Relaxed structures from a DFT study of the reaction Si2H6(g) → Si2H5* + H* (dissociative adsorption; Si2H5 goes to the Ga atom and H to the Si atom) at the two atoms of one dimer (bare Si and bare Ga) on clean Si(001)-2×1

They can include metastable forms and reference structures, such as a clean host or a free molecule. Learned potentials proposed many of the starting structures, and made any amorphous part.

A slab (GaH38Si113, net moment 1 μB), relaxed in r2SCAN+rVV10 with the first 64 atoms held:
152
Lattice="15.3748 0 0 0 15.3748 0 0 0 27.5" pbc="T T F"
H 1.922 0.789 6
H 5.766 0.789 6
H 9.609 0.789 6
H 13.453 0.789 6
H 1.922 3.055 6
H 5.766 3.055 6
H 9.609 3.055 6
H 13.453 3.055 6
H 1.922 4.633 6
H 5.766 4.633 6
H 9.609 4.633 6
H 13.453 4.633 6
H 1.922 6.899 6
H 5.766 6.899 6
H 9.609 6.899 6
H 13.453 6.899 6
H 1.922 8.476 6
H 5.766 8.476 6
H 9.609 8.476 6
H 13.453 8.476 6
H 1.922 10.742 6
H 5.766 10.742 6
H 9.609 10.742 6
H 13.453 10.742 6
H 1.922 12.32 6
H 5.766 12.32 6
H 9.609 12.32 6
H 13.453 12.32 6
H 1.922 14.586 6
H 5.766 14.586 6
H 9.609 14.586 6
H 13.453 14.586 6
Si 1.922 1.922 6.968
Si 5.766 1.922 6.968
Si 9.609 1.922 6.968
Si 13.453 1.922 6.968
Si 1.922 5.766 6.968
Si 5.766 5.766 6.968
Si 9.609 5.766 6.968
Si 13.453 5.766 6.968
Si 1.922 9.609 6.968
Si 5.766 9.609 6.968
Si 9.609 9.609 6.968
Si 13.453 9.609 6.968
Si 1.922 13.453 6.968
Si 5.766 13.453 6.968
Si 9.609 13.453 6.968
Si 13.453 13.453 6.968
Si 0 1.922 8.327
Si 3.844 1.922 8.327
Si 7.687 1.922 8.327
Si 11.531 1.922 8.327
Si 0 5.766 8.327
Si 3.844 5.766 8.327
Si 7.687 5.766 8.327
Si 11.531 5.766 8.327
Si 0 9.609 8.327
Si 3.844 9.609 8.327
Si 7.687 9.609 8.327
Si 11.531 9.609 8.327
Si 0 13.453 8.327
Si 3.844 13.453 8.327
Si 7.687 13.453 8.327
Si 11.531 13.453 8.327
Si 7.683 0.004 9.694
Si 11.594 0 9.689
Si 3.863 3.843 9.681
Si 7.64 3.846 9.69
Si 11.549 3.845 9.687
Si 15.316 3.84 9.676
Si 3.899 7.688 9.676
Si 7.665 7.681 9.684
Si 11.582 7.685 9.687
Si 15.354 7.688 9.683
Si 3.859 11.532 9.685
Si 7.625 11.534 9.684
Si 11.538 11.535 9.691
Si 15.313 11.535 9.675
Si 3.905 15.371 9.674
Si 15.36 15.371 9.683
Si 1.894 3.843 10.936
Si 1.948 7.69 10.939
Si 1.888 11.529 10.939
Si 1.954 15.37 10.937
Si 9.651 -0.001 10.975
Si 9.593 3.882 10.97
Si 9.625 7.701 10.953
Si 9.57 11.534 10.957
Si 5.742 3.844 11.133
Si 13.434 3.837 11.131
Si 5.779 7.693 11.127
Si 13.477 7.695 11.135
Si 5.734 11.524 11.136
Si 13.432 11.538 11.125
Si 5.79 15.356 11.125
Si 13.486 15.355 11.141
Si 1.923 1.92 12.258
Si 9.633 1.959 12.292
Si 1.92 5.765 12.261
Si 9.612 5.792 12.315
Si 1.916 9.61 12.272
Si 9.565 9.613 12.268
Si 1.925 13.45 12.268
Si 9.619 13.453 12.31
Si 5.727 1.904 12.514
Si 13.481 1.905 12.533
Si 5.744 5.768 12.529
Si 13.47 5.76 12.525
Si 5.775 9.606 12.541
Si 13.444 9.629 12.527
Si 5.773 13.447 12.545
Si 13.45 13.438 12.565
Si 11.401 9.556 13.721
Si 11.485 1.732 13.82
Si 3.727 1.808 13.802
Si 7.746 1.895 13.756
Si 0.119 2.022 13.799
Si 0.107 5.655 13.793
Si 7.756 5.824 13.784
Si 3.73 5.878 13.797
Si 11.48 5.852 13.81
Si 3.748 9.494 13.786
Si 0.09 9.719 13.799
Si 7.789 9.651 13.793
Si 0.11 13.339 13.807
Si 7.776 13.282 13.835
Si 11.423 13.502 13.835
Si 3.748 13.562 13.794
Si 2.851 3.846 14.527
Si 10.72 3.792 14.481
Si 0.975 7.69 14.531
Si 2.883 11.525 14.517
Si 8.692 15.285 14.545
Si 0.999 15.365 14.537
Si 10.578 11.496 14.719
Si 8.421 3.84 14.85
Si 8.297 7.728 15.054
Ga 10.742 7.73 15.189
Si 0.668 11.525 15.248
Si 0.628 3.842 15.255
Si 3.202 7.692 15.252
Si 8.244 11.463 15.283
Si 10.916 15.325 15.269
Si 3.223 15.367 15.264
H 13.45 10.979 16.273
H 7.568 7.711 16.358
H 11.107 11.363 16.389
Si 12.286 10.608 17.117
Si 11.888 8.298 17.214
H 13.29 7.782 17.282
H 12.313 11.402 18.374
H 11.247 8.023 18.529

A slab (GaH38Si113, net moment 1 μB), relaxed in r2SCAN+rVV10 with the first 64 atoms held:
152
Lattice="15.3748 0 0 0 15.3748 0 0 0 27.5" pbc="T T F"
H 1.922 0.789 6
H 5.766 0.789 6
H 9.609 0.789 6
H 13.453 0.789 6
H 1.922 3.055 6
H 5.766 3.055 6
H 9.609 3.055 6
H 13.453 3.055 6
H 1.922 4.633 6
H 5.766 4.633 6
H 9.609 4.633 6
H 13.453 4.633 6
H 1.922 6.899 6
H 5.766 6.899 6
H 9.609 6.899 6
H 13.453 6.899 6
H 1.922 8.476 6
H 5.766 8.476 6
H 9.609 8.476 6
H 13.453 8.476 6
H 1.922 10.742 6
H 5.766 10.742 6
H 9.609 10.742 6
H 13.453 10.742 6
H 1.922 12.32 6
H 5.766 12.32 6
H 9.609 12.32 6
H 13.453 12.32 6
H 1.922 14.586 6
H 5.766 14.586 6
H 9.609 14.586 6
H 13.453 14.586 6
Si 1.922 1.922 6.968
Si 5.766 1.922 6.968
Si 9.609 1.922 6.968
Si 13.453 1.922 6.968
Si 1.922 5.766 6.968
Si 5.766 5.766 6.968
Si 9.609 5.766 6.968
Si 13.453 5.766 6.968
Si 1.922 9.609 6.968
Si 5.766 9.609 6.968
Si 9.609 9.609 6.968
Si 13.453 9.609 6.968
Si 1.922 13.453 6.968
Si 5.766 13.453 6.968
Si 9.609 13.453 6.968
Si 13.453 13.453 6.968
Si 0 1.922 8.327
Si 3.844 1.922 8.327
Si 7.687 1.922 8.327
Si 11.531 1.922 8.327
Si 0 5.766 8.327
Si 3.844 5.766 8.327
Si 7.687 5.766 8.327
Si 11.531 5.766 8.327
Si 0 9.609 8.327
Si 3.844 9.609 8.327
Si 7.687 9.609 8.327
Si 11.531 9.609 8.327
Si 0 13.453 8.327
Si 3.844 13.453 8.327
Si 7.687 13.453 8.327
Si 11.531 13.453 8.327
Si 7.672 0.005 9.69
Si 11.595 0.002 9.682
Si 3.863 3.842 9.682
Si 7.628 3.845 9.689
Si 11.546 3.843 9.684
Si 15.325 3.84 9.674
Si 3.903 7.69 9.677
Si 7.664 7.686 9.692
Si 11.585 7.685 9.684
Si 15.36 7.69 9.681
Si 3.863 11.531 9.689
Si 7.628 11.529 9.696
Si 11.538 11.534 9.693
Si 15.32 11.533 9.679
Si 3.901 15.372 9.673
Si 15.363 15.373 9.676
Si 1.901 3.845 10.942
Si 1.953 7.692 10.937
Si 1.896 11.524 10.948
Si 1.951 15.373 10.936
Si 9.645 0.005 10.953
Si 9.582 3.873 10.956
Si 9.632 7.701 10.954
Si 9.577 11.515 10.976
Si 13.437 3.83 11.114
Si 5.735 3.854 11.144
Si 5.777 7.698 11.141
Si 13.479 7.698 11.125
Si 13.431 11.538 11.123
Si 5.782 15.359 11.129
Si 13.49 15.363 11.127
Si 5.734 11.515 11.155
Si 1.919 1.918 12.26
Si 9.629 1.953 12.281
Si 1.926 5.768 12.256
Si 9.594 5.78 12.297
Si 1.917 9.606 12.276
Si 9.589 9.596 12.314
Si 1.923 13.455 12.262
Si 9.611 13.461 12.288
Si 5.713 1.908 12.519
Si 13.482 1.907 12.524
Si 13.478 5.754 12.492
Si 13.453 9.628 12.525
Si 13.457 13.452 12.544
Si 5.722 5.779 12.551
Si 5.756 9.599 12.58
Si 5.751 13.448 12.551
Si 0.116 5.666 13.741
Si 11.483 5.846 13.748
Si 11.481 1.744 13.802
Si 3.714 1.813 13.811
Si 7.74 1.911 13.751
Si 0.112 2.028 13.801
Si 7.752 5.835 13.787
Si 3.703 5.905 13.828
Si 3.714 9.47 13.829
Si 7.796 9.623 13.827
Si 11.453 9.55 13.798
Si 0.102 9.708 13.768
Si 0.107 13.349 13.796
Si 7.772 13.324 13.819
Si 3.726 13.556 13.804
Si 11.438 13.56 13.812
Si 10.729 3.808 14.464
Si 2.837 3.86 14.52
Si 2.846 11.514 14.519
Si 10.53 11.545 14.511
Si 8.7 15.316 14.55
Si 0.992 15.373 14.539
Si 0.833 7.683 14.709
Si 8.431 3.852 14.836
Si 8.344 7.706 15.094
Si 0.61 3.868 15.228
Ga 10.805 7.685 15.213
Si 0.626 11.524 15.224
Si 8.314 11.494 15.216
Si 3.168 7.688 15.349
Si 3.213 15.369 15.272
Si 10.927 15.352 15.281
H 15.202 7.404 16.154
H 7.614 7.675 16.397
H 14.508 9.544 16.997
Si 12.082 7.402 17.226
Si 14.329 8.096 17.264
H 12.109 5.986 17.693
H 11.615 8.224 18.386
H 15.094 7.72 18.479

A slab (GaH38Si113, net moment 1 μB), relaxed in r2SCAN+rVV10 with the first 64 atoms held:
152
Lattice="15.3748 0 0 0 15.3748 0 0 0 27.5" pbc="T T F"
H 1.922 0.789 6
H 5.766 0.789 6
H 9.609 0.789 6
H 13.453 0.789 6
H 1.922 3.055 6
H 5.766 3.055 6
H 9.609 3.055 6
H 13.453 3.055 6
H 1.922 4.633 6
H 5.766 4.633 6
H 9.609 4.633 6
H 13.453 4.633 6
H 1.922 6.899 6
H 5.766 6.899 6
H 9.609 6.899 6
H 13.453 6.899 6
H 1.922 8.476 6
H 5.766 8.476 6
H 9.609 8.476 6
H 13.453 8.476 6
H 1.922 10.742 6
H 5.766 10.742 6
H 9.609 10.742 6
H 13.453 10.742 6
H 1.922 12.32 6
H 5.766 12.32 6
H 9.609 12.32 6
H 13.453 12.32 6
H 1.922 14.586 6
H 5.766 14.586 6
H 9.609 14.586 6
H 13.453 14.586 6
Si 1.922 1.922 6.968
Si 5.766 1.922 6.968
Si 9.609 1.922 6.968
Si 13.453 1.922 6.968
Si 1.922 5.766 6.968
Si 5.766 5.766 6.968
Si 9.609 5.766 6.968
Si 13.453 5.766 6.968
Si 1.922 9.609 6.968
Si 5.766 9.609 6.968
Si 9.609 9.609 6.968
Si 13.453 9.609 6.968
Si 1.922 13.453 6.968
Si 5.766 13.453 6.968
Si 9.609 13.453 6.968
Si 13.453 13.453 6.968
Si 0 1.922 8.327
Si 3.844 1.922 8.327
Si 7.687 1.922 8.327
Si 11.531 1.922 8.327
Si 0 5.766 8.327
Si 3.844 5.766 8.327
Si 7.687 5.766 8.327
Si 11.531 5.766 8.327
Si 0 9.609 8.327
Si 3.844 9.609 8.327
Si 7.687 9.609 8.327
Si 11.531 9.609 8.327
Si 0 13.453 8.327
Si 3.844 13.453 8.327
Si 7.687 13.453 8.327
Si 11.531 13.453 8.327
Si 7.672 0.005 9.69
Si 11.596 0.002 9.682
Si 3.864 3.842 9.682
Si 7.628 3.845 9.689
Si 11.546 3.843 9.683
Si 15.325 3.839 9.674
Si 3.903 7.69 9.677
Si 7.664 7.686 9.692
Si 11.585 7.686 9.683
Si 15.36 7.69 9.681
Si 3.862 11.531 9.689
Si 7.627 11.529 9.696
Si 11.538 11.534 9.693
Si 15.32 11.534 9.678
Si 3.901 15.372 9.674
Si 15.363 15.373 9.676
Si 1.902 3.844 10.941
Si 1.953 7.693 10.937
Si 1.895 11.524 10.947
Si 1.951 15.372 10.936
Si 9.646 0.007 10.953
Si 9.582 3.875 10.957
Si 9.633 7.702 10.954
Si 9.576 11.517 10.976
Si 13.437 3.83 11.113
Si 5.735 3.854 11.144
Si 5.777 7.698 11.141
Si 13.479 7.698 11.124
Si 13.431 11.538 11.122
Si 5.781 15.358 11.13
Si 13.49 15.363 11.127
Si 5.734 11.514 11.156
Si 1.92 1.918 12.26
Si 9.627 1.955 12.282
Si 1.927 5.766 12.254
Si 9.594 5.782 12.297
Si 1.914 9.607 12.276
Si 9.587 9.598 12.312
Si 1.922 13.454 12.262
Si 9.611 13.463 12.289
Si 5.713 1.908 12.519
Si 13.482 1.906 12.523
Si 13.478 5.754 12.49
Si 13.452 9.629 12.524
Si 13.458 13.451 12.544
Si 5.723 5.779 12.552
Si 5.755 9.598 12.582
Si 5.751 13.447 12.552
Si 0.116 5.665 13.737
Si 11.483 5.845 13.749
Si 11.482 1.742 13.803
Si 3.714 1.811 13.811
Si 7.739 1.91 13.752
Si 0.112 2.026 13.799
Si 7.754 5.832 13.788
Si 3.703 5.903 13.827
Si 3.712 9.47 13.829
Si 7.796 9.623 13.828
Si 11.452 9.551 13.795
Si 0.1 9.708 13.771
Si 0.107 13.346 13.797
Si 7.772 13.322 13.821
Si 3.725 13.554 13.805
Si 11.438 13.558 13.813
Si 10.728 3.805 14.46
Si 2.836 3.858 14.52
Si 2.842 11.512 14.521
Si 10.528 11.544 14.511
Si 8.701 15.315 14.549
Si 0.992 15.371 14.539
Si 0.831 7.681 14.706
Si 8.429 3.849 14.844
Si 8.345 7.705 15.093
Si 0.608 3.867 15.226
Ga 10.807 7.686 15.211
Si 0.622 11.522 15.231
Si 8.314 11.493 15.22
Si 3.165 7.687 15.346
Si 3.212 15.367 15.272
Si 10.928 15.351 15.283
H 15.186 7.397 16.137
H 7.615 7.675 16.396
H 14.566 9.506 17.094
Si 12.074 7.422 17.232
Si 14.34 8.053 17.287
H 12.065 6.014 17.726
H 11.613 8.275 18.371
H 15.098 7.585 18.476

A slab (GaH38Si113, net moment 1 μB), relaxed in r2SCAN+rVV10 with the first 64 atoms held:
152
Lattice="15.3748 0 0 0 15.3748 0 0 0 27.5" pbc="T T F"
H 1.922 0.789 6
H 5.766 0.789 6
H 9.609 0.789 6
H 13.453 0.789 6
H 1.922 3.055 6
H 5.766 3.055 6
H 9.609 3.055 6
H 13.453 3.055 6
H 1.922 4.633 6
H 5.766 4.633 6
H 9.609 4.633 6
H 13.453 4.633 6
H 1.922 6.899 6
H 5.766 6.899 6
H 9.609 6.899 6
H 13.453 6.899 6
H 1.922 8.476 6
H 5.766 8.476 6
H 9.609 8.476 6
H 13.453 8.476 6
H 1.922 10.742 6
H 5.766 10.742 6
H 9.609 10.742 6
H 13.453 10.742 6
H 1.922 12.32 6
H 5.766 12.32 6
H 9.609 12.32 6
H 13.453 12.32 6
H 1.922 14.586 6
H 5.766 14.586 6
H 9.609 14.586 6
H 13.453 14.586 6
Si 1.922 1.922 6.968
Si 5.766 1.922 6.968
Si 9.609 1.922 6.968
Si 13.453 1.922 6.968
Si 1.922 5.766 6.968
Si 5.766 5.766 6.968
Si 9.609 5.766 6.968
Si 13.453 5.766 6.968
Si 1.922 9.609 6.968
Si 5.766 9.609 6.968
Si 9.609 9.609 6.968
Si 13.453 9.609 6.968
Si 1.922 13.453 6.968
Si 5.766 13.453 6.968
Si 9.609 13.453 6.968
Si 13.453 13.453 6.968
Si 0 1.922 8.327
Si 3.844 1.922 8.327
Si 7.687 1.922 8.327
Si 11.531 1.922 8.327
Si 0 5.766 8.327
Si 3.844 5.766 8.327
Si 7.687 5.766 8.327
Si 11.531 5.766 8.327
Si 0 9.609 8.327
Si 3.844 9.609 8.327
Si 7.687 9.609 8.327
Si 11.531 9.609 8.327
Si 0 13.453 8.327
Si 3.844 13.453 8.327
Si 7.687 13.453 8.327
Si 11.531 13.453 8.327
Si 3.903 0.003 9.675
Si 7.678 -0.001 9.687
Si 15.358 0 9.684
Si 3.865 3.843 9.688
Si 7.639 3.846 9.696
Si 11.54 3.843 9.695
Si 15.313 3.841 9.679
Si 3.9 7.685 9.677
Si 7.667 7.684 9.684
Si 11.584 7.689 9.687
Si 15.354 7.685 9.684
Si 3.859 11.532 9.68
Si 7.631 11.533 9.68
Si 11.549 11.531 9.683
Si 15.318 11.536 9.673
Si 11.594 15.372 9.686
Si 1.953 0.003 10.938
Si 1.892 3.845 10.938
Si 1.948 7.685 10.938
Si 1.892 11.531 10.938
Si 9.583 11.513 10.945
Si 9.586 3.864 10.986
Si 9.626 7.675 10.953
Si 9.643 15.37 10.958
Si 5.789 0.017 11.125
Si 13.484 0.003 11.143
Si 5.743 3.85 11.145
Si 13.429 3.84 11.135
Si 5.782 7.672 11.129
Si 13.477 7.679 11.138
Si 5.738 11.53 11.127
Si 13.438 11.541 11.123
Si 1.923 1.923 12.266
Si 9.618 1.916 12.293
Si 1.921 5.765 12.269
Si 9.604 5.786 12.324
Si 1.916 9.609 12.264
Si 9.59 9.602 12.267
Si 9.647 13.428 12.273
Si 1.925 13.454 12.261
Si 13.448 5.751 12.545
Si 5.742 9.603 12.516
Si 13.467 9.622 12.511
Si 5.738 13.468 12.512
Si 13.468 13.455 12.547
Si 5.764 1.924 12.551
Si 13.455 1.922 12.554
Si 5.778 5.764 12.561
Si 11.437 9.53 13.716
Si 7.766 13.446 13.745
Si 3.736 1.822 13.802
Si 11.439 1.802 13.828
Si 0.109 2.031 13.805
Si 7.784 2.039 13.822
Si 0.1 5.652 13.797
Si 7.801 5.739 13.823
Si 11.453 5.822 13.837
Si 3.74 5.876 13.798
Si 3.736 9.491 13.789
Si 7.755 9.549 13.757
Si 0.1 9.717 13.795
Si 0.117 13.349 13.802
Si 3.738 13.576 13.797
Si 11.447 13.576 13.813
Si 0.998 0.005 14.537
Si 10.528 3.818 14.527
Si 2.851 3.852 14.537
Si 0.977 7.683 14.53
Si 2.881 11.532 14.512
Si 8.716 0.043 14.552
Si 10.757 11.523 14.682
Si 8.392 11.505 14.88
Si 8.305 7.676 15.066
Si 8.31 3.872 15.225
Ga 10.752 7.716 15.189
Si 0.665 11.53 15.243
Si 3.222 0.008 15.266
Si 0.626 3.845 15.266
Si 3.203 7.687 15.256
Si 10.934 15.368 15.284
H 13.427 11.077 16.333
H 7.573 7.72 16.367
H 11.071 11.368 16.371
Si 12.26 10.637 17.141
H 13.333 7.852 17.228
Si 11.913 8.317 17.198
H 12.194 11.445 18.388
H 11.323 8.031 18.536
